Relaxed structures from a DFT study of benzaldehyde adsorbed on bare Mo(110)

They can include metastable forms and reference structures, such as a clean host or a free molecule. Learned potentials proposed many of the starting structures, and made any amorphous part.

A slab (C7H6Mo64O), relaxed in r2SCAN+rVV10 with the first 32 atoms held:
78
Lattice="10.8912 0 0 -3.6304 10.2683 0 0 0 28" pbc="T T F"
Mo 0.908 1.284 5
Mo 3.63 1.284 5
Mo 6.353 1.284 5
Mo 9.076 1.284 5
Mo 0 3.851 5
Mo 2.723 3.851 5
Mo 5.446 3.851 5
Mo 8.168 3.851 5
Mo -0.908 6.418 5
Mo 1.815 6.418 5
Mo 4.538 6.418 5
Mo 7.261 6.418 5
Mo -1.815 8.985 5
Mo 0.908 8.985 5
Mo 3.63 8.985 5
Mo 6.353 8.985 5
Mo 0 0 7.223
Mo 2.723 0 7.223
Mo 5.446 0 7.223
Mo 8.168 0 7.223
Mo -0.908 2.567 7.223
Mo 1.815 2.567 7.223
Mo 4.538 2.567 7.223
Mo 7.261 2.567 7.223
Mo -1.815 5.134 7.223
Mo 0.908 5.134 7.223
Mo 3.63 5.134 7.223
Mo 6.353 5.134 7.223
Mo -2.723 7.701 7.223
Mo 0 7.701 7.223
Mo 2.723 7.701 7.223
Mo 5.446 7.701 7.223
Mo 9.085 1.278 9.45
Mo 5.439 3.844 9.431
Mo 8.146 3.842 9.437
Mo 1.829 6.42 9.431
Mo 7.264 6.415 9.43
Mo -1.806 8.991 9.432
Mo 0.907 1.28 9.457
Mo 3.632 1.283 9.459
Mo 6.356 1.276 9.468
Mo -0.007 3.863 9.468
Mo 2.706 3.868 9.464
Mo -0.884 6.42 9.461
Mo 4.548 6.411 9.464
Mo 0.913 8.983 9.464
Mo 3.634 8.989 9.452
Mo 6.361 8.979 9.464
Mo 0.009 0.007 11.588
Mo 2.728 0.003 11.579
Mo -0.882 2.535 11.601
Mo 1.844 2.535 11.58
Mo 7.239 2.55 11.567
Mo 4.535 2.572 11.581
Mo 3.617 5.131 11.574
Mo 9.081 5.076 11.62
Mo 0.015 7.695 11.565
Mo 2.738 7.696 11.582
Mo 5.403 7.728 11.609
Mo 1.822 10.258 11.594
Mo 4.557 10.26 11.597
Mo 6.36 5.131 11.672
Mo -2.719 7.714 11.664
Mo 0.938 5.114 11.792
C -0.714 4.381 13.575
C 6.66 6.851 13.633
C 7.683 4.61 13.749
O 0.52 4.93 13.724
C 9.007 5.211 13.787
C -1.771 6.657 13.754
H -0.801 3.324 13.905
C 6.509 5.422 13.859
H 5.788 7.463 13.916
C 7.955 7.478 13.854
H 7.616 3.567 14.065
H -0.81 7.069 14.064
H -2.877 8.444 14.339
H 5.63 5.039 14.36

A slab (C7H6Mo64O), relaxed in r2SCAN+rVV10 with the first 32 atoms held:
78
Lattice="10.8912 0 0 -3.6304 10.2683 0 0 0 28" pbc="T T F"
Mo 0.908 1.284 5
Mo 3.63 1.284 5
Mo 6.353 1.284 5
Mo 9.076 1.284 5
Mo 0 3.851 5
Mo 2.723 3.851 5
Mo 5.446 3.851 5
Mo 8.168 3.851 5
Mo -0.908 6.418 5
Mo 1.815 6.418 5
Mo 4.538 6.418 5
Mo 7.261 6.418 5
Mo -1.815 8.985 5
Mo 0.908 8.985 5
Mo 3.63 8.985 5
Mo 6.353 8.985 5
Mo 0 0 7.223
Mo 2.723 0 7.223
Mo 5.446 0 7.223
Mo 8.168 0 7.223
Mo -0.908 2.567 7.223
Mo 1.815 2.567 7.223
Mo 4.538 2.567 7.223
Mo 7.261 2.567 7.223
Mo -1.815 5.134 7.223
Mo 0.908 5.134 7.223
Mo 3.63 5.134 7.223
Mo 6.353 5.134 7.223
Mo -2.723 7.701 7.223
Mo 0 7.701 7.223
Mo 2.723 7.701 7.223
Mo 5.446 7.701 7.223
Mo 0.882 1.28 9.437
Mo 6.356 1.285 9.433
Mo 9.074 1.263 9.444
Mo 2.74 3.875 9.443
Mo -0.91 6.422 9.442
Mo 4.545 6.439 9.433
Mo 0.909 8.978 9.44
Mo 6.346 8.978 9.446
Mo 3.622 1.285 9.453
Mo 0.01 3.847 9.461
Mo 8.177 3.841 9.457
Mo 5.426 3.874 9.46
Mo 1.83 6.406 9.477
Mo 7.255 6.42 9.453
Mo -1.832 8.987 9.463
Mo 3.627 8.984 9.466
Mo 5.425 0.007 11.587
Mo 8.146 0.004 11.576
Mo 4.57 2.502 11.576
Mo 1.815 2.583 11.62
Mo 7.243 2.574 11.578
Mo 6.318 5.131 11.575
Mo 0.818 5.163 11.589
Mo 9.046 5.165 11.576
Mo -0.005 7.721 11.596
Mo 2.724 7.679 11.589
Mo 5.446 7.703 11.581
Mo 8.165 7.696 11.584
Mo -0.848 10.236 11.594
Mo -0.001 0.047 11.689
Mo 9.917 2.58 11.728
Mo 3.612 5.136 11.784
C 3.188 3.205 13.441
C 1.804 1.094 13.575
H 4.097 2.606 13.734
C 0.708 3.299 13.696
O 3.311 4.543 13.671
H 2.714 0.51 13.816
C 1.922 2.535 13.769
C 0.536 0.425 13.854
C 10.245 1.221 13.916
C -0.591 2.663 13.898
H 0.78 4.362 13.955
H 9.342 0.767 14.312
H 9.524 3.214 14.414
H -3.079 9.734 14.357

A slab (C7H6Mo64O), relaxed in r2SCAN+rVV10 with the first 32 atoms held:
78
Lattice="10.8912 0 0 -3.6304 10.2683 0 0 0 28" pbc="T T F"
Mo 0.908 1.284 5
Mo 3.63 1.284 5
Mo 6.353 1.284 5
Mo 9.076 1.284 5
Mo 0 3.851 5
Mo 2.723 3.851 5
Mo 5.446 3.851 5
Mo 8.168 3.851 5
Mo -0.908 6.418 5
Mo 1.815 6.418 5
Mo 4.538 6.418 5
Mo 7.261 6.418 5
Mo -1.815 8.985 5
Mo 0.908 8.985 5
Mo 3.63 8.985 5
Mo 6.353 8.985 5
Mo 0 0 7.223
Mo 2.723 0 7.223
Mo 5.446 0 7.223
Mo 8.168 0 7.223
Mo -0.908 2.567 7.223
Mo 1.815 2.567 7.223
Mo 4.538 2.567 7.223
Mo 7.261 2.567 7.223
Mo -1.815 5.134 7.223
Mo 0.908 5.134 7.223
Mo 3.63 5.134 7.223
Mo 6.353 5.134 7.223
Mo -2.723 7.701 7.223
Mo 0 7.701 7.223
Mo 2.723 7.701 7.223
Mo 5.446 7.701 7.223
Mo 3.631 1.274 9.445
Mo 2.722 3.811 9.419
Mo 5.444 3.847 9.433
Mo -0.005 3.854 9.442
Mo 8.166 3.86 9.449
Mo 1.817 6.41 9.45
Mo 7.261 6.439 9.437
Mo 6.365 8.997 9.446
Mo 0.901 1.283 9.467
Mo 6.341 1.29 9.455
Mo 9.062 1.292 9.461
Mo -0.907 6.421 9.452
Mo 4.537 6.422 9.47
Mo -1.809 8.987 9.463
Mo 0.927 8.971 9.462
Mo 3.639 8.97 9.466
Mo 1.776 2.546 11.545
Mo 8.17 0.04 11.558
Mo -0.909 2.581 11.588
Mo 0.863 5.137 11.575
Mo 3.557 5.101 11.594
Mo -1.782 5.152 11.563
Mo 6.376 5.179 11.636
Mo 0.028 7.694 11.586
Mo 5.471 7.7 11.643
Mo 8.15 7.726 11.577
Mo 1.84 10.241 11.561
Mo -3.622 10.267 11.592
Mo -0.899 10.26 11.58
Mo 4.542 2.538 11.706
Mo 7.262 2.609 11.663
Mo 2.77 7.739 11.713
O 4.104 7.542 13.381
C 3.622 6.272 13.619
C 4.524 5.143 13.719
C 6.109 2.756 13.787
C 3.893 3.835 13.784
C 6.756 4.055 13.789
C 5.962 5.261 13.822
C 4.683 2.658 13.942
H 6.689 1.906 14.139
H 2.857 3.794 14.104
H 7.76 4.114 14.192
H 6.373 6.141 14.301
H 2.745 6.255 14.267
H 4.253 1.784 14.412

A slab (C7H6Mo64O), relaxed in rev-vdW-DF2 with the first 32 atoms held:
78
Lattice="10.9054 0 0 -3.6351 10.2817 0 0 0 28.0364" pbc="T T F"
Mo 0.909 1.286 5.007
Mo 3.635 1.286 5.007
Mo 6.361 1.286 5.007
Mo 9.088 1.286 5.007
Mo 0 3.856 5.007
Mo 2.727 3.856 5.007
Mo 5.453 3.856 5.007
Mo 8.179 3.856 5.007
Mo -0.909 6.426 5.007
Mo 1.817 6.426 5.007
Mo 4.544 6.426 5.007
Mo 7.27 6.426 5.007
Mo -1.817 8.997 5.007
Mo 0.909 8.997 5.007
Mo 3.635 8.997 5.007
Mo 6.361 8.997 5.007
Mo 0 0 7.232
Mo 2.727 0 7.232
Mo 5.453 0 7.232
Mo 8.179 0 7.232
Mo -0.909 2.57 7.232
Mo 1.817 2.57 7.232
Mo 4.544 2.57 7.232
Mo 7.27 2.57 7.232
Mo -1.817 5.141 7.232
Mo 0.909 5.141 7.232
Mo 3.635 5.141 7.232
Mo 6.361 5.141 7.232
Mo -2.727 7.711 7.232
Mo 0 7.711 7.232
Mo 2.727 7.711 7.232
Mo 5.453 7.711 7.232
Mo 5.447 3.849 9.444
Mo 8.157 3.848 9.448
Mo 1.83 6.426 9.445
Mo 7.275 6.422 9.442
Mo -1.809 9.001 9.443
Mo 0.908 1.28 9.467
Mo 3.638 1.284 9.469
Mo 6.365 1.278 9.478
Mo 9.097 1.279 9.46
Mo -0.007 3.868 9.479
Mo 2.709 3.872 9.475
Mo -0.886 6.426 9.473
Mo 4.554 6.418 9.475
Mo 0.914 8.994 9.475
Mo 3.637 8.999 9.462
Mo 6.37 8.99 9.475
Mo 0.011 0.006 11.602
Mo 2.732 0.003 11.594
Mo -0.885 2.536 11.614
Mo 1.841 2.539 11.591
Mo 7.25 2.547 11.58
Mo 4.539 2.573 11.597
Mo 3.62 5.136 11.588
Mo 9.09 5.08 11.63
Mo 0.018 7.708 11.576
Mo 2.742 7.707 11.597
Mo 5.408 7.738 11.621
Mo 1.824 10.273 11.608
Mo 4.563 10.273 11.611
Mo 6.369 5.135 11.68
Mo -2.721 7.722 11.672
Mo 0.939 5.119 11.803
C -0.72 4.41 13.612
C 6.648 6.869 13.65
O 0.517 4.971 13.746
C 7.682 4.627 13.78
C 9.007 5.237 13.809
C -1.791 6.688 13.788
H -0.797 3.347 13.947
C 6.502 5.436 13.878
H 5.765 7.484 13.93
C 7.942 7.503 13.877
H 7.618 3.576 14.099
H -0.827 7.108 14.103
H 5.612 5.048 14.375
H -2.912 8.482 14.357

A slab (C7H6Mo64O), relaxed in vdW-DF2 with the first 32 atoms held:
78
Lattice="11.1831 0 0 -3.7277 10.5435 0 0 0 28.7504" pbc="T T F"
Mo 0.932 1.318 5.134
Mo 3.727 1.318 5.134
Mo 6.523 1.318 5.134
Mo 9.319 1.318 5.134
Mo 0 3.954 5.134
Mo 2.796 3.954 5.134
Mo 5.592 3.954 5.134
Mo 8.387 3.954 5.134
Mo -0.932 6.59 5.134
Mo 1.864 6.59 5.134
Mo 4.66 6.59 5.134
Mo 7.456 6.59 5.134
Mo -1.864 9.226 5.134
Mo 0.932 9.226 5.134
Mo 3.727 9.226 5.134
Mo 6.523 9.226 5.134
Mo 0 0 7.417
Mo 2.796 0 7.417
Mo 5.592 0 7.417
Mo 8.387 0 7.417
Mo -0.932 2.636 7.417
Mo 1.864 2.636 7.417
Mo 4.66 2.636 7.417
Mo 7.456 2.636 7.417
Mo -1.864 5.272 7.417
Mo 0.932 5.272 7.417
Mo 3.727 5.272 7.417
Mo 6.523 5.272 7.417
Mo -2.796 7.907 7.417
Mo 0 7.907 7.417
Mo 2.796 7.907 7.417
Mo 5.592 7.907 7.417
Mo 0.934 1.315 9.705
Mo 3.732 1.321 9.713
Mo 6.526 1.312 9.722
Mo 9.328 1.317 9.699
Mo -0.007 3.97 9.72
Mo 2.771 3.974 9.72
Mo 5.584 3.955 9.697
Mo 8.359 3.953 9.693
Mo -0.911 6.58 9.73
Mo 1.875 6.588 9.69
Mo 4.673 6.58 9.72
Mo 7.462 6.584 9.703
Mo -1.858 9.231 9.687
Mo 0.936 9.226 9.717
Mo 3.732 9.227 9.705
Mo 6.532 9.22 9.712
Mo 0.013 0.011 11.885
Mo 2.811 0.023 11.887
Mo 1.863 2.622 11.884
Mo 4.65 2.642 11.897
Mo 7.423 2.596 11.861
Mo 10.257 2.588 11.882
Mo 9.313 5.195 11.929
Mo 3.7 5.272 11.879
Mo 0.033 7.932 11.854
Mo 2.82 7.915 11.891
Mo 5.551 7.931 11.908
Mo 1.869 10.54 11.906
Mo 4.677 10.534 11.905
Mo 6.543 5.267 11.997
Mo -2.777 7.951 11.961
Mo 0.969 5.264 12.133
C -0.782 4.756 14.135
O 0.461 5.321 14.12
C 9.213 5.557 14.24
C 6.791 7.122 14.249
C 7.902 4.917 14.301
C -1.915 7.016 14.251
C 8.073 7.777 14.341
C 6.711 5.689 14.373
H -0.829 3.72 14.481
H -0.971 7.473 14.524
H 5.904 7.705 14.493
H 7.864 3.87 14.58
H 5.797 5.235 14.734
H -3.066 8.805 14.674
